Relaxed structures from a DFT study of gaseous SiCl2(OiPr); name: dichloro(isopropoxo)silicon

They can include metastable forms and fragments. An ion may have rearranged or come apart. Learned potentials proposed many of the starting structures.

The neutral form of SiCl2(OiPr) (3 C, 2 Cl, 7 H, 1 O and 1 Si atoms, doublet), relaxed in ωB97X-D3(BJ):
14
pbc="F F F"
Si -2.291 -0.709 -0.06
Cl -2.211 -1.626 1.786
Cl -3.255 -1.935 -1.384
C 0.164 1.331 0.676
C 0.37 -0.073 0.123
C 1.568 -0.177 -0.806
O -0.787 -0.488 -0.629
H -0.7 1.364 1.359
H 1.052 1.656 1.239
H -0.011 2.043 -0.146
H 0.492 -0.781 0.961
H 2.493 0.078 -0.266
H 1.662 -1.199 -1.2
H 1.455 0.515 -1.655

The cation of SiCl2(OiPr) (3 C, 2 Cl, 7 H, 1 O and 1 Si atoms, charge +1, singlet), relaxed in ωB97X-D3(BJ):
14
pbc="F F F"
Si -2.091 -1.21 -0.078
Cl -2.382 -1.74 1.78
Cl -3.479 -1.573 -1.394
C 0.163 1.373 0.647
C 0.444 -0.037 0.175
C 1.587 -0.172 -0.804
O -0.785 -0.519 -0.546
H -0.69 1.407 1.343
H 1.045 1.755 1.183
H -0.036 2.038 -0.207
H 0.572 -0.722 1.027
H 2.519 0.133 -0.305
H 1.704 -1.211 -1.143
H 1.43 0.478 -1.678

The anion of SiCl2(OiPr) (3 C, 2 Cl, 7 H, 1 O and 1 Si atoms, charge -1, singlet), relaxed in ωB97X-D3(BJ):
14
pbc="F F F"
Si 0.755 2.278 1.108
Cl 0.156 1.211 2.991
Cl -1.336 2.884 0.554
C -0.529 -0.14 -1.5
C -0.042 -0.116 -0.053
C 0.614 -1.429 0.366
O 0.896 0.936 0.1
H -1.267 -0.946 -1.656
H 0.32 -0.301 -2.185
H -1.001 0.823 -1.746
H -0.91 0.068 0.605
H -0.09 -2.274 0.265
H 0.937 -1.362 1.415
H 1.498 -1.63 -0.263

The neutral form of SiCl(OiPr) (3 C, 1 Cl, 7 H, 1 O and 1 Si atoms, singlet), relaxed in ωB97X-D3(BJ):
13
pbc="F F F"
Si 1.85 0.053 -2.127
Cl 0.32 -0.992 -3.149
C 0.36 -0.514 1.481
C 0.032 -0.215 0.027
C -1.005 0.887 -0.14
O 1.25 0.19 -0.627
H 1.128 -1.299 1.553
H 0.737 0.39 1.983
H -0.541 -0.86 2.011
H -0.328 -1.13 -0.471
H -1.218 1.061 -1.205
H -1.946 0.604 0.357
H -0.641 1.825 0.307

The cation of SiCl(OiPr) (3 C, 1 Cl, 7 H, 1 O and 1 Si atoms, charge +1, doublet), relaxed in ωB97X-D3(BJ):
13
pbc="F F F"
Si 1.733 -0.325 -1.7
Cl 2.105 -0.408 -3.635
C 0.537 -0.558 1.211
C -0.462 -0.323 0.097
C -1.191 1.001 0.153
O 0.251 -0.378 -1.215
H 1.055 -1.523 1.094
H 1.275 0.262 1.257
H 0.012 -0.581 2.178
H -1.167 -1.162 0.013
H -1.847 1.13 -0.719
H -1.817 1.021 1.058
H -0.484 1.843 0.207

The anion of SiCl(OiPr) (3 C, 1 Cl, 7 H, 1 O and 1 Si atoms, charge -1, doublet), relaxed in ωB97X-D3(BJ):
13
pbc="F F F"
Si -2.595 0.163 -1.081
Cl -3.205 -0.565 0.993
C 1.081 0.963 -0.702
C -0.053 0.192 -0.026
C 0.461 -0.983 0.803
O -0.942 -0.282 -1.016
H 1.622 0.302 -1.401
H 0.668 1.807 -1.277
H 1.799 1.357 0.039
H -0.59 0.885 0.652
H 1.154 -0.642 1.593
H 0.991 -1.699 0.153
H -0.39 -1.498 1.272
